Relaxed structures from a DFT study of these cases:
- tetrakis(dimethylamido)hafnium adsorbed on a full inhibitor layer of dichlorodimethylsilane (bound by SiMe2Cl2 + H* → SiC2H6Cl* + HCl; 2.6 per nm²) on amorphous Si3N4 with 4.3 NH2 and 4.3 NH per nm²
- the reaction N-H* + Hf(NMe2)4 → N-Hf(NMe2)3* + HNMe2 (Hf(NMe2)4 = tetrakis(dimethylamido)hafnium) at a full inhibitor layer of dichlorodimethylsilane (bound by SiMe2Cl2 + H* → SiC2H6Cl* + HCl; 2.6 per nm²) on amorphous Si3N4 with 4.3 NH2 and 4.3 NH per nm²
- the reaction N-[C2H6ClSi]* + Hf(NMe2)4 → N-Hf(NMe2)3* + [C2H6ClSi]NMe2 (Hf(NMe2)4 = tetrakis(dimethylamido)hafnium) at a full inhibitor layer of dichlorodimethylsilane (bound by SiMe2Cl2 + H* → SiC2H6Cl* + HCl; 2.6 per nm²) on amorphous Si3N4 with 4.3 NH2 and 4.3 NH per nm²
- tetrakis(dimethylamido)hafnium adsorbed on a full inhibitor layer of dichlorodimethylsilane (bound by SiMe2Cl2 + H* → SiC2H6Cl* + HCl; 2.6 per nm²), less one molecule per cell, on amorphous Si3N4 with 4.3 NH2 and 4.3 NH per nm²
- the reaction N-H* + Hf(NMe2)4 → N-Hf(NMe2)3* + HNMe2 (Hf(NMe2)4 = tetrakis(dimethylamido)hafnium) at a full inhibitor layer of dichlorodimethylsilane (bound by SiMe2Cl2 + H* → SiC2H6Cl* + HCl; 2.6 per nm²), less one molecule per cell, on amorphous Si3N4 with 4.3 NH2 and 4.3 NH per nm²
- the reaction N-[C2H6ClSi]* + Hf(NMe2)4 → N-Hf(NMe2)3* + [C2H6ClSi]NMe2 (Hf(NMe2)4 = tetrakis(dimethylamido)hafnium) at a full inhibitor layer of dichlorodimethylsilane (bound by SiMe2Cl2 + H* → SiC2H6Cl* + HCl; 2.6 per nm²), less one molecule per cell, on amorphous Si3N4 with 4.3 NH2 and 4.3 NH per nm²

They can include metastable forms and reference structures, such as a clean host or a free molecule. Learned potentials proposed many of the starting structures, and made any amorphous part.

A slab (C14Cl3H67HfN50Si34), relaxed in r2SCAN+rVV10 with the first 39 atoms held:
169
Lattice="10.7284 0 0 0.5929 10.8538 0 0 0 30" pbc="T T F"
H 2.188 4.547 6
H 5.754 2.33 6.18
H 10.494 4.261 6.169
H 3.997 7.335 6.398
H 6.981 8.052 6.418
H 3.483 2.948 6.589
H 6.258 10.457 6.727
H 5.228 4.859 6.786
Si 1.007 4.577 6.898
H 1.956 8.568 7.009
H 10.335 1.802 7.178
N 3.734 6.919 7.282
Si 5.192 1.868 7.478
N 3.711 2.662 7.536
N 8.811 6.255 7.483
H 2.967 10.382 7.474
N 5.474 0.144 7.553
H 8.732 0.884 7.606
H 11.187 8.916 7.608
N 0.959 6.191 7.706
Si 7.428 7.49 7.714
N 8.138 0.096 7.828
Si 4.791 5.75 7.882
Si 2.231 7.385 7.867
N 10.335 8.554 8.019
N 1.193 3.546 8.275
Si 10.277 6.88 8.401
N 3.258 10.443 8.433
Si 10.619 2.415 8.501
N 6.178 6.616 8.522
Si 6.697 0.455 8.707
N 6.376 2.136 8.839
Si 2.889 3.427 8.774
Si 9.291 9.658 8.783
Si 8.696 4.95 8.914
N 7.897 8.588 8.904
N 9.094 3.269 8.985
N 3.942 4.813 9.137
N 2.371 7.853 9.543
Si 2.267 0.796 9.613
N 0.548 1.151 9.562
Si 3.483 9.257 9.63
Si 7.49 3.034 9.849
N 9.788 5.971 9.792
N 7.274 4.748 9.892
N 3.088 2.262 9.994
N 4.981 8.623 9.987
Si 6.631 8.925 10.03
Si 6.423 6.206 10.225
N 7.096 10.535 10.342
N 9.64 10.555 10.291
Si 3.928 5.08 10.826
N 3.422 10.557 10.803
Si 10.521 0.279 10.882
Si 1.987 7.056 11.089
N 5.009 6.274 11.24
N 6.982 7.627 11.154
N 2.306 5.336 11.269
N 7.759 2.487 11.485
Si 10.03 5.746 11.454
N 0.979 9.677 11.544
Si 8.428 10.331 11.484
Si 3.647 2.441 11.624
N 4.644 3.782 11.632
Si 4.742 7.943 11.619
N 0.402 7.042 11.737
N 10.523 4.117 11.826
N 3.049 8.007 12.109
N 4.733 1.251 12.218
N 10.449 1.347 12.274
Si 9.42 2.79 12.291
N 9.009 8.86 12.282
Si 4.358 10.703 12.26
Si 1.463 4.267 12.397
Si 10.664 8.569 12.351
N 8.707 6.037 12.516
Si 6.432 1.748 12.554
N 2.21 2.692 12.567
H 4.988 4.036 12.552
Si 7.948 7.546 12.568
N 5.191 9.267 12.656
Si 2.149 9.374 12.784
N 7.27 0.284 12.873
Si 1.243 1.412 13.224
H 6.051 9.337 13.178
H 8.62 5.373 13.283
N 2.905 10.84 13.297
H 7.757 0.123 13.745
N 0.884 8.756 13.83
N 9.022 3.254 13.904
N 1.598 5.002 13.942
N 6.227 2.721 13.965
H 6.877 3.501 14.045
H 4.734 5.806 14.003
H 1.374 5.985 14.024
N 7.279 7.868 14.133
H 9.848 3.57 14.401
H 4.134 7.406 14.418
H 8.545 2.601 14.513
H 7.85 8.609 14.537
H 1.275 4.482 14.747
N 0.792 1.882 14.817
C 4.697 6.551 14.8
H 3.976 0.355 14.967
H 6.24 10.612 15.053
H 10.719 1.417 15.226
H 3.515 3.548 15.425
Si 6.366 7.097 15.371
C 4.935 0.469 15.475
H 1.554 1.876 15.485
Si 5.568 2.206 15.478
H 9.901 6.754 15.505
Si 0.569 8.798 15.486
H 4.127 6.111 15.619
Cl 9.706 10.178 15.823
Cl 7.392 5.376 15.977
H 2.3 10.434 16.09
C 4.28 3.333 16.179
H 0.756 6.488 16.249
C 10.657 7.196 16.16
H 2.888 8.782 16.259
C 2.027 9.435 16.43
H 4.791 0.205 16.525
H 4.712 4.278 16.501
H 10.419 4.508 16.797
H 5.473 8.904 16.781
Cl 7.149 2.127 16.865
C 6.286 8.182 16.872
H 7.216 8.735 17.029
H 3.814 2.871 17.056
H 1.159 3.575 17.118
H 10.214 7.316 17.151
H 10.291 2.827 17.337
C 10.861 3.76 17.472
H 1.831 9.464 17.503
H 3.282 6.907 17.552
H 6.099 7.574 17.758
H 2.979 0.714 17.952
H 1.322 1.318 18.148
H 5.175 5.456 18.241
H 1.796 6.88 18.518
C 2.882 6.769 18.569
C 2.231 1.044 18.692
H 9.114 5.381 18.729
N 10.868 4.209 18.85
N 3.241 5.483 19.117
H 8.847 3.71 19.231
C 4.678 5.335 19.215
H 3.279 7.599 19.177
H 1.991 0.162 19.307
C 9.544 4.557 19.317
N 2.709 2.141 19.495
H 4.754 1.561 19.579
H 4.951 4.343 19.584
Hf 1.952 4.027 19.742
H 5.117 6.081 19.897
C 3.897 1.772 20.239
H 9.584 4.865 20.363
H 3.725 0.875 20.853
H 4.196 2.575 20.922
N 1.707 4.354 21.73
H 2.462 6.303 21.855
H 0.941 2.409 21.967
C 2.05 5.527 22.503
C 1.173 3.296 22.565
H 1.172 5.943 23.018
H 0.247 3.606 23.071
H 1.887 2.993 23.346
H 2.799 5.299 23.277

A slab (C14Cl3H67HfN50Si34), relaxed in r2SCAN+rVV10 with the first 39 atoms held:
169
Lattice="10.7284 0 0 0.5929 10.8538 0 0 0 30" pbc="T T F"
H 2.188 4.547 6
H 5.754 2.33 6.18
H 10.494 4.261 6.169
H 3.997 7.335 6.398
H 6.981 8.052 6.418
H 3.483 2.948 6.589
H 6.258 10.457 6.727
H 5.228 4.859 6.786
Si 1.007 4.577 6.898
H 1.956 8.568 7.009
H 10.335 1.802 7.178
N 3.734 6.919 7.282
Si 5.192 1.868 7.478
N 3.711 2.662 7.536
N 8.811 6.255 7.483
H 2.967 10.382 7.474
N 5.474 0.144 7.553
H 8.732 0.884 7.606
H 11.187 8.916 7.608
N 0.959 6.191 7.706
Si 7.428 7.49 7.714
N 8.138 0.096 7.828
Si 4.791 5.75 7.882
Si 2.231 7.385 7.867
N 10.335 8.554 8.019
N 1.193 3.546 8.275
Si 10.277 6.88 8.401
N 3.258 10.443 8.433
Si 10.619 2.415 8.501
N 6.178 6.616 8.522
Si 6.697 0.455 8.707
N 6.376 2.136 8.839
Si 2.889 3.427 8.774
Si 9.291 9.658 8.783
Si 8.696 4.95 8.914
N 7.897 8.588 8.904
N 9.094 3.269 8.985
N 3.942 4.813 9.137
N 2.371 7.853 9.543
Si 2.266 0.796 9.612
N 0.547 1.15 9.562
Si 3.483 9.256 9.63
Si 7.489 3.034 9.85
N 9.788 5.971 9.793
N 7.275 4.748 9.893
N 3.087 2.261 9.993
N 4.981 8.623 9.987
Si 6.631 8.925 10.03
Si 6.423 6.207 10.226
N 7.096 10.535 10.343
N 9.639 10.553 10.292
Si 3.928 5.082 10.825
N 3.422 10.557 10.801
Si 10.521 0.277 10.881
Si 1.985 7.057 11.089
N 5.011 6.274 11.243
N 6.984 7.627 11.154
N 2.305 5.337 11.266
N 7.757 2.486 11.485
Si 10.029 5.748 11.457
N 0.977 9.676 11.548
Si 8.427 10.332 11.487
Si 3.647 2.442 11.622
N 4.642 3.784 11.631
Si 4.741 7.943 11.62
N 0.402 7.044 11.742
N 10.522 4.119 11.83
N 3.048 8.006 12.111
N 4.732 1.252 12.215
N 10.447 1.346 12.27
Si 9.418 2.789 12.29
N 9.009 8.863 12.289
Si 4.358 10.703 12.257
Si 1.463 4.267 12.394
Si 10.663 8.57 12.36
N 8.705 6.038 12.519
Si 6.429 1.749 12.555
N 2.21 2.692 12.563
H 4.987 4.037 12.551
Si 7.947 7.548 12.57
N 5.19 9.267 12.656
Si 2.15 9.374 12.786
N 7.267 0.286 12.875
Si 1.242 1.411 13.218
H 6.052 9.339 13.176
H 8.623 5.377 13.288
N 2.905 10.841 13.292
H 7.75 0.12 13.75
N 0.889 8.758 13.838
N 9.016 3.248 13.904
N 1.61 5.011 13.935
N 6.219 2.726 13.964
H 6.875 3.501 14.042
H 1.391 5.996 14.007
H 4.671 5.799 14.08
N 7.275 7.871 14.133
H 9.843 3.556 14.404
H 4.142 7.437 14.439
H 8.538 2.589 14.506
H 7.846 8.613 14.536
H 1.265 4.502 14.738
N 0.789 1.883 14.803
C 4.68 6.577 14.845
H 3.907 0.431 14.948
H 6.146 10.633 15.073
H 10.722 1.426 15.232
Si 6.37 7.099 15.376
C 4.857 0.517 15.478
H 1.545 1.936 15.474
Si 5.555 2.227 15.48
H 3.58 3.704 15.459
Si 0.59 8.814 15.5
H 9.925 6.767 15.612
H 4.113 6.197 15.697
Cl 9.7 10.162 15.832
Cl 7.405 5.373 15.953
H 2.297 10.494 16.089
C 4.319 3.401 16.208
H 0.827 6.503 16.247
C 10.723 7.212 16.21
H 2.91 8.853 16.285
C 2.037 9.495 16.438
H 4.68 0.262 16.526
H 0.613 3.822 16.588
H 4.801 4.295 16.599
H 5.544 8.943 16.775
Cl 7.136 2.087 16.858
C 6.308 8.172 16.884
H 3.803 2.911 17.039
H 9.769 3.123 17.024
H 7.263 8.665 17.082
H 10.354 7.338 17.231
C 10.567 3.795 17.371
H 10.13 4.799 17.436
H 1.826 9.534 17.509
H 2.56 5.294 17.682
H 2.888 7.032 17.831
H 6.053 7.563 17.755
H 1.628 1.827 17.939
H 10.712 1.323 18.36
C 2.851 6.08 18.383
C 0.802 2.002 18.65
N 0.377 3.378 18.651
H 3.881 5.862 18.715
H 7.56 5.314 18.906
H 8.544 7.587 19
N 1.928 6.141 19.49
H 1.152 1.709 19.641
H 8.347 4.004 19.788
C 8.112 5.073 19.827
C 9.043 7.282 19.933
Hf 0.39 4.901 19.989
N 9.322 5.865 19.953
H 9.966 7.861 20.019
H 2.196 8.194 19.963
C 2.262 7.196 20.425
H 7.429 5.232 20.675
H 3.283 7.085 20.822
H 8.382 7.58 20.762
H 1.578 7.189 21.282
H 2.813 4.04 21.481
N 0.743 4.143 21.843
C 2.09 3.832 22.276
H 9.494 4.143 22.54
H 2.195 2.772 22.551
C 10.501 3.904 22.889
H 10.506 2.853 23.213
H 2.384 4.426 23.155
H 10.701 4.519 23.779

A slab (C14Cl3H67HfN50Si34), relaxed in r2SCAN+rVV10 with the first 39 atoms held:
169
Lattice="10.7284 0 0 0.5929 10.8538 0 0 0 30" pbc="T T F"
H 2.188 4.547 6
H 5.754 2.33 6.18
H 10.494 4.261 6.169
H 3.997 7.335 6.398
H 6.981 8.052 6.418
H 3.483 2.948 6.589
H 6.258 10.457 6.727
H 5.228 4.859 6.786
Si 1.007 4.577 6.898
H 1.956 8.568 7.009
H 10.335 1.802 7.178
N 3.734 6.919 7.282
Si 5.192 1.868 7.478
N 3.711 2.662 7.536
N 8.811 6.255 7.483
H 2.967 10.382 7.474
N 5.474 0.144 7.553
H 8.732 0.884 7.606
H 11.187 8.916 7.608
N 0.959 6.191 7.706
Si 7.428 7.49 7.714
N 8.138 0.096 7.828
Si 4.791 5.75 7.882
Si 2.231 7.385 7.867
N 10.335 8.554 8.019
N 1.193 3.546 8.275
Si 10.277 6.88 8.401
N 3.258 10.443 8.433
Si 10.619 2.415 8.501
N 6.178 6.616 8.522
Si 6.697 0.455 8.707
N 6.376 2.136 8.839
Si 2.889 3.427 8.774
Si 9.291 9.658 8.783
Si 8.696 4.95 8.914
N 7.897 8.588 8.904
N 9.094 3.269 8.985
N 3.942 4.813 9.137
N 2.371 7.853 9.543
Si 2.265 0.796 9.612
N 0.546 1.151 9.564
Si 3.483 9.256 9.63
Si 7.49 3.033 9.847
N 9.789 5.971 9.792
N 7.274 4.748 9.893
N 3.086 2.262 9.994
N 4.981 8.623 9.986
Si 6.631 8.927 10.029
Si 6.422 6.206 10.225
N 7.098 10.535 10.342
N 9.641 10.553 10.291
Si 3.928 5.08 10.826
N 3.419 10.556 10.802
Si 10.522 0.279 10.884
Si 1.988 7.057 11.09
N 5.01 6.274 11.24
N 6.978 7.63 11.158
N 2.307 5.336 11.271
N 7.761 2.482 11.479
Si 10.031 5.746 11.454
N 0.979 9.676 11.547
Si 8.43 10.329 11.484
Si 3.646 2.442 11.623
N 4.644 3.782 11.63
Si 4.747 7.943 11.62
N 0.404 7.042 11.74
N 10.525 4.117 11.826
N 3.051 8.009 12.109
N 4.732 1.25 12.211
N 10.449 1.346 12.277
Si 9.42 2.789 12.287
N 9.011 8.859 12.285
Si 4.356 10.703 12.258
Si 1.463 4.268 12.401
Si 10.666 8.568 12.355
Si 6.432 1.746 12.544
N 8.708 6.037 12.515
N 2.212 2.694 12.57
H 4.991 4.033 12.55
Si 7.949 7.546 12.57
N 5.19 9.269 12.658
Si 2.151 9.375 12.784
N 7.268 0.282 12.871
Si 1.244 1.416 13.23
H 6.058 9.35 13.165
H 8.612 5.368 13.275
N 2.903 10.843 13.296
H 7.751 0.122 13.745
N 0.891 8.755 13.834
N 6.224 2.724 13.949
N 9.013 3.261 13.895
N 1.599 5.004 13.946
H 6.882 3.496 14.033
H 4.699 5.817 14.046
H 1.389 5.989 14.026
N 7.285 7.865 14.137
H 9.836 3.591 14.386
H 4.161 7.447 14.425
H 8.547 2.605 14.51
H 7.862 8.602 14.541
N 0.78 1.894 14.815
H 1.276 4.489 14.755
C 4.692 6.581 14.826
H 3.921 0.407 14.904
H 6.168 10.624 15.017
H 10.712 1.426 15.23
C 4.871 0.493 15.432
H 3.564 3.65 15.408
Si 6.375 7.097 15.38
H 1.523 1.964 15.501
Si 5.552 2.21 15.454
H 9.991 6.692 15.482
Si 0.577 8.793 15.49
H 4.111 6.183 15.659
Cl 9.692 10.146 15.819
Cl 7.399 5.373 15.984
H 2.301 10.446 16.102
C 4.317 3.39 16.16
C 10.688 7.182 16.167
H 0.805 6.506 16.331
H 2.881 8.794 16.323
H 4.695 0.222 16.475
H 4.805 4.309 16.478
C 2.017 9.454 16.455
H 10.087 3.377 16.679
Cl 7.137 2.066 16.831
H 5.563 8.954 16.776
C 6.316 8.173 16.888
H 3.825 2.954 17.035
H 10.177 7.314 17.123
H 7.277 8.651 17.091
H 1.79 9.503 17.522
H 10.535 4.829 17.592
H 10.71 1.093 17.738
C 10.197 3.797 17.69
H 6.049 7.566 17.755
H 3.328 6.809 17.85
H 9.191 3.806 18.134
H 4.236 5.394 18.409
H 2.976 0.76 18.526
H 4.717 1.095 18.474
N 0.4 3.037 18.492
C 10.707 1.662 18.679
C 3.542 6.176 18.727
H 1.13 7.311 18.921
C 3.823 1.128 19.113
H 9.689 1.599 19.093
N 2.333 5.607 19.275
H 0.647 1.139 19.377
H 5.589 3.122 19.532
H 4.064 6.815 19.458
N 3.574 2.468 19.59
Hf 1.917 3.645 19.685
C 1.431 6.642 19.741
H 3.995 0.419 19.938
C 4.746 3.034 20.234
H 0.519 6.208 20.162
H 1.891 7.268 20.521
H 4.537 4.043 20.615
H 9.853 3.722 20.973
H 5.082 2.426 21.087
N 1.132 3.566 21.57
C 10.452 3.658 21.885
H 10.107 2.778 22.451
H 2.995 3.337 22.519
H 10.225 4.543 22.501
C 1.933 3.415 22.765
H 1.66 2.509 23.329
H 1.812 4.27 23.449

A slab (C6Cl3H43N46Si34), relaxed in r2SCAN+rVV10 with the first 39 atoms held:
132
Lattice="10.7284 0 0 0.5929 10.8538 0 0 0 25" pbc="T T F"
H 2.188 4.547 6
H 5.754 2.33 6.18
H 10.494 4.261 6.169
H 3.997 7.335 6.398
H 6.981 8.052 6.418
H 3.483 2.948 6.589
H 6.258 10.457 6.727
H 5.228 4.859 6.786
Si 1.007 4.577 6.898
H 1.956 8.568 7.009
H 10.335 1.802 7.179
N 3.734 6.919 7.282
Si 5.192 1.868 7.478
N 3.711 2.662 7.536
N 8.811 6.255 7.483
H 2.967 10.382 7.474
N 5.474 0.144 7.553
H 8.732 0.884 7.606
H 11.187 8.916 7.608
N 0.959 6.191 7.706
Si 7.428 7.49 7.714
N 8.138 0.096 7.828
Si 4.791 5.75 7.882
Si 2.231 7.385 7.867
N 10.335 8.554 8.019
N 1.193 3.546 8.275
Si 10.277 6.88 8.401
N 3.258 10.443 8.433
Si 10.619 2.415 8.501
N 6.178 6.616 8.522
Si 6.697 0.455 8.707
N 6.376 2.136 8.839
Si 2.889 3.427 8.774
Si 9.291 9.658 8.783
Si 8.696 4.95 8.914
N 7.897 8.588 8.904
N 9.094 3.269 8.985
N 3.942 4.813 9.137
N 2.371 7.853 9.543
Si 2.266 0.797 9.614
N 0.548 1.151 9.561
Si 3.482 9.258 9.631
N 9.784 5.976 9.788
Si 7.492 3.031 9.853
N 7.276 4.748 9.897
N 3.082 2.265 10
N 4.98 8.623 9.984
Si 6.63 8.928 10.028
Si 6.422 6.206 10.225
N 7.097 10.535 10.343
N 9.643 10.555 10.293
Si 3.933 5.077 10.825
N 3.422 10.559 10.803
Si 10.528 0.278 10.887
Si 1.989 7.052 11.091
N 5.01 6.273 11.243
N 6.976 7.63 11.155
N 2.313 5.329 11.277
Si 10.021 5.751 11.446
N 7.766 2.478 11.486
N 0.976 9.668 11.544
Si 8.431 10.33 11.484
Si 3.652 2.443 11.627
N 4.656 3.778 11.622
Si 4.745 7.945 11.617
N 0.403 7.034 11.741
N 10.511 4.123 11.808
N 3.051 8.004 12.11
N 4.73 1.251 12.226
N 10.47 1.348 12.276
Si 9.431 2.777 12.294
N 9.009 8.856 12.282
Si 4.349 10.703 12.268
Si 1.434 4.254 12.377
Si 10.663 8.564 12.356
H 5.039 4.021 12.53
N 8.707 6.042 12.516
Si 6.434 1.741 12.56
N 2.222 2.713 12.584
Si 7.943 7.548 12.567
N 5.186 9.267 12.659
Si 2.145 9.368 12.787
N 7.271 0.276 12.876
H 6.054 9.349 13.165
Si 1.267 1.422 13.268
H 8.583 5.36 13.261
N 2.894 10.831 13.297
H 7.761 0.117 13.748
N 0.885 8.743 13.833
N 9.051 3.268 13.903
N 6.239 2.729 13.961
H 6.954 3.452 14.046
N 1.347 4.898 13.988
H 0.981 5.842 14.04
H 4.754 5.676 14.058
N 7.264 7.857 14.128
H 9.827 3.762 14.332
H 4.136 7.306 14.339
H 2.235 4.894 14.479
H 7.82 8.605 14.54
H 8.692 2.601 14.575
C 4.694 6.484 14.791
N 0.945 1.833 14.894
H 3.933 0.467 14.996
H 6.159 10.613 15.039
H 0.923 2.825 15.096
H 0.198 1.358 15.384
Si 6.359 7.065 15.357
C 4.908 0.505 15.486
Si 5.631 2.203 15.495
H 9.86 6.774 15.545
Si 0.581 8.779 15.495
H 3.563 3.5 15.632
H 4.128 6.118 15.65
Cl 9.721 10.158 15.817
Cl 7.415 5.369 15.966
H 2.346 10.401 16.097
C 10.646 7.189 16.179
C 4.414 3.344 16.301
H 0.708 6.439 16.261
H 2.886 8.731 16.307
C 2.04 9.412 16.444
H 4.76 0.235 16.534
H 4.853 4.301 16.572
H 5.467 8.906 16.719
Cl 7.275 2.064 16.794
C 6.232 8.142 16.856
H 7.177 8.642 17.082
H 4.036 2.868 17.208
H 10.221 7.338 17.174
H 1.82 9.465 17.512
H 5.957 7.532 17.719

A slab (C14Cl3H67HfN50Si34), relaxed in r2SCAN+rVV10 with the first 39 atoms held:
169
Lattice="10.7284 0 0 0.5929 10.8538 0 0 0 30" pbc="T T F"
H 2.188 4.547 6
H 5.754 2.33 6.18
H 10.494 4.261 6.169
H 3.997 7.335 6.398
H 6.981 8.052 6.417
H 3.483 2.948 6.589
H 6.258 10.457 6.727
H 5.228 4.859 6.786
Si 1.007 4.577 6.898
H 1.956 8.568 7.009
H 10.335 1.802 7.178
N 3.734 6.919 7.282
Si 5.192 1.868 7.478
N 3.711 2.662 7.536
N 8.811 6.255 7.483
H 2.967 10.382 7.474
N 5.474 0.144 7.553
H 8.732 0.884 7.606
H 11.187 8.916 7.608
N 0.959 6.191 7.706
Si 7.428 7.49 7.714
N 8.138 0.096 7.828
Si 4.791 5.75 7.882
Si 2.231 7.385 7.867
N 10.335 8.554 8.019
N 1.193 3.546 8.275
Si 10.277 6.88 8.401
N 3.258 10.443 8.433
Si 10.619 2.415 8.501
N 6.178 6.616 8.522
Si 6.697 0.455 8.707
N 6.376 2.136 8.839
Si 2.889 3.427 8.774
Si 9.291 9.658 8.783
Si 8.696 4.95 8.914
N 7.897 8.588 8.904
N 9.094 3.269 8.985
N 3.942 4.813 9.137
N 2.371 7.853 9.543
Si 2.258 0.801 9.623
N 0.542 1.164 9.581
Si 3.473 9.261 9.633
Si 7.498 3.034 9.839
N 9.788 5.967 9.791
N 7.271 4.746 9.886
N 3.061 2.279 10.024
N 4.968 8.616 9.975
Si 6.618 8.921 10.019
Si 6.417 6.199 10.219
N 7.097 10.529 10.331
N 9.662 10.555 10.289
Si 3.925 5.067 10.824
N 3.41 10.558 10.809
Si 10.536 0.296 10.923
Si 1.983 7.041 11.083
N 6.977 7.617 11.13
N 2.297 5.311 11.248
N 5.005 6.264 11.244
N 7.777 2.498 11.468
Si 10.017 5.744 11.453
N 0.988 9.677 11.55
Si 8.44 10.311 11.453
Si 4.723 7.935 11.606
Si 3.62 2.433 11.668
N 4.619 3.776 11.658
N 0.401 7.028 11.737
N 10.517 4.12 11.842
N 3.035 7.989 12.118
N 4.729 1.241 12.218
N 10.472 1.344 12.336
Si 9.431 2.765 12.306
Si 10.663 8.565 12.324
N 9.005 8.838 12.258
Si 4.342 10.698 12.268
Si 1.445 4.236 12.38
Si 6.449 1.734 12.497
N 8.689 6.031 12.514
Si 7.925 7.54 12.544
H 5.002 4.041 12.559
N 5.192 9.262 12.615
N 2.205 2.685 12.671
N 7.308 0.285 12.822
Si 2.142 9.37 12.812
H 6.02 9.301 13.188
H 8.597 5.35 13.266
N 2.922 10.815 13.343
Si 1.245 1.406 13.462
H 7.891 0.214 13.646
N 0.858 8.743 13.822
N 6.266 2.684 13.914
N 9.044 3.244 13.921
N 1.505 5.005 13.946
H 1.306 6.002 13.889
H 6.837 3.516 13.997
H 4.303 6.408 14.127
N 7.21 7.904 14.085
H 2.441 4.92 14.333
H 9.93 3.375 14.404
H 8.514 2.596 14.493
H 7.743 8.693 14.45
H 6.833 10.68 14.661
H 4.008 7.994 14.83
H 5.08 10.718 14.833
C 4.48 7.027 15.011
H 9.118 7.07 14.973
N 0.793 1.675 15.108
H 10.655 1.125 15.179
H 3.242 2.787 15.174
C 5.424 0.216 15.257
Si 5.578 2.06 15.363
H 10.605 6.291 15.437
Si 6.283 7.229 15.365
Si 10.985 8.657 15.388
H 0.91 4.137 15.61
C 9.971 7.15 15.636
Cl 6.946 5.283 15.688
Cl 9.574 10.232 15.679
H 4.288 4.082 15.802
C 4.064 3.015 15.861
H 4.003 6.547 15.87
H 9.5 4.762 16.006
H 3.141 0.39 16.161
H 1.725 6.041 16.348
H 6.122 10.665 16.257
H 2.411 8.186 16.391
N 0.748 4.181 16.625
H 9.611 7.087 16.665
C 1.532 8.751 16.703
C 10.016 4.288 16.832
Cl 6.971 2.27 16.91
H 3.755 2.792 16.884
H 9.564 3.29 16.932
H 1.833 9.776 16.918
C 6.603 8.108 16.972
H 7.546 8.658 16.968
C 1.554 5.304 17.13
C 3.257 0.069 17.193
H 5.803 8.809 17.21
H 3.962 9.826 17.183
Hf 0.899 2.047 17.481
H 2.512 4.931 17.492
H 4.194 0.476 17.608
H 1.157 8.306 17.628
H 9.805 4.849 17.741
H 6.642 7.368 17.773
N 2.126 0.488 17.953
H 1.049 5.795 17.958
H 10.977 10.257 18.27
N 9.927 1.454 18.476
H 9.277 10.611 18.595
C 9.717 0.058 18.823
H 3.725 2.173 18.937
H 9.013 3.288 19.042
N 1.816 3.056 19.067
H 2.577 9.715 19.289
C 2.764 10.8 19.296
H 8.056 1.851 19.357
C 9.079 2.246 19.35
H 3.744 3.886 19.38
C 3.19 2.937 19.499
H 10.857 4.211 19.608
H 3.159 0.1 19.753
H 1.43 0.421 19.938
C 1.154 4.013 19.924
H 10.475 10.737 19.898
H 1.682 4.982 19.955
H 9.444 2.223 20.388
H 3.258 2.673 20.568
H 1.106 3.654 20.965
